Relaxed crystal structures

Th3Pt4 (I-43d), relaxed in r2SCAN:
{"group": "I-43d", "cell": {"a": 8.714}, "sites": [["Th", "12a", 0.375, 0, 0.25], ["Pt", "16c", 0.0806, 0.0806, 0.0806]]}

Th2PaPt4 (I-42d), relaxed in r2SCAN:
{"group": "I-42d", "cell": {"a": 8.648, "c": 8.617}, "sites": [["Pa", "4a", 0, 0, 0], ["Th", "8d", 0.3821, 0.25, 0.125], ["Pt", "16e", 0.0743, 0.3245, 0.9665]]}

Th2PaPt4 (I-42d), relaxed in PBE:
{"group": "I-42d", "cell": {"a": 8.676, "c": 8.65}, "sites": [["Pa", "4a", 0, 0, 0], ["Th", "8d", 0.3815, 0.25, 0.125], ["Pt", "16e", 0.0756, 0.3251, 0.9656]]}

Th2PaPt4 (P-1), relaxed in r2SCAN:
{"group": "P-1", "cell": {"a": 8.104, "b": 8.042, "c": 8.186, "alpha": 114.18, "beta": 115.32, "gamma": 114.29}, "sites": [["Pa", "2i", 0.2849, 0.4076, 0.0307], ["Th", "2i", 0.03, 0.2794, 0.4078], ["Th", "2i", 0.4075, 0.0282, 0.279], ["Pt", "1a", 0, 0, 0], ["Pt", "1h", 0.5, 0.5, 0.5], ["Pt", "2i", 0.7709, 0.9304, 0.4391], ["Pt", "2i", 0.4468, 0.7698, 0.9433], ["Pt", "2i", 0.9426, 0.4372, 0.7801]]}

Th2PaPt4 (P1), relaxed in r2SCAN:
{"group": "P1", "cell": {"a": 8.128, "b": 8.056, "c": 8.116, "alpha": 114.3, "beta": 114.95, "gamma": 114.4}, "sites": [["Pa", "1a", 0.2786, 0.4082, 0.0293], ["Pa", "1a", 0.021, 0.2766, 0.4131], ["Th", "1a", 0.3994, 0.035, 0.281], ["Th", "1a", 0.7185, 0.5954, 0.9727], ["Th", "1a", 0.959, 0.7157, 0.5961], ["Th", "1a", 0.5752, 0.9715, 0.717], ["Pt", "1a", -0.0095, 0.0193, 0.0058], ["Pt", "1a", 0.4819, 0.5075, 0.4963], ["Pt", "1a", 0.7617, 0.9339, 0.4368], ["Pt", "1a", 0.429, 0.7629, 0.9356], ["Pt", "1a", 0.9391, 0.4343, 0.7789], ["Pt", "1a", 0.2138, 0.0668, 0.5608], ["Pt", "1a", 0.542, 0.2222, 0.0622], ["Pt", "1a", 0.0484, 0.5333, 0.2205]]}

ThPaPt2 (P21/c), relaxed in r2SCAN:
{"group": "P2_1/n", "cell": {"a": 8.713, "b": 5.743, "c": 7.512, "beta": 90.27}, "sites": [["Pa", "4e", 0.1204, 0.1568, 0.1793], ["Th", "4e", 0.63, 0.15, 0.1759], ["Pt", "4e", 0.1234, 0.674, 0.0647], ["Pt", "4e", 0.6271, 0.6605, 0.0449]]}

ThPaPt2 (P21/c), relaxed in r2SCAN:
{"group": "P2_1/c", "cell": {"a": 5.871, "b": 11.056, "c": 5.826, "beta": 98.76}, "sites": [["Pa", "4e", 0.8641, 0.1386, 0.1491], ["Th", "4e", 0.3925, 0.1401, 0.6051], ["Pt", "4e", 0.9053, 0.4027, 0.1555], ["Pt", "4e", 0.3524, 0.4111, 0.6036]]}

ThPaPt2 (P21/m), relaxed in r2SCAN:
{"group": "P2_1/m", "cell": {"a": 5.97, "b": 5.551, "c": 5.999, "beta": 102.41}, "sites": [["Th", "2e", 0.2339, 0.25, 0.0497], ["Pa", "2e", 0.765, 0.25, 0.4521], ["Pt", "2e", 0.2752, 0.25, 0.5597], ["Pt", "2e", 0.7166, 0.25, 0.9345]]}

ThPaPt2 (P21/c), relaxed in r2SCAN:
{"group": "P2_1/c", "cell": {"a": 8.63, "b": 5.748, "c": 7.603, "beta": 89.98}, "sites": [["Pa", "4e", 0.1223, 0.1586, 0.1749], ["Th", "4e", 0.6272, 0.155, 0.1782], ["Pt", "4e", 0.114, 0.675, 0.0613], ["Pt", "4e", 0.6368, 0.6639, 0.0555]]}

ThPaPt2 (P21/c), relaxed in PBEsol:
{"group": "P2_1/n", "cell": {"a": 8.81, "b": 5.729, "c": 7.182, "beta": 90.14}, "sites": [["Pa", "4e", 0.1104, 0.1513, 0.1801], ["Th", "4e", 0.6391, 0.1405, 0.1743], ["Pt", "4e", 0.1237, 0.6661, 0.0725], ["Pt", "4e", 0.6272, 0.6575, 0.0266]]}
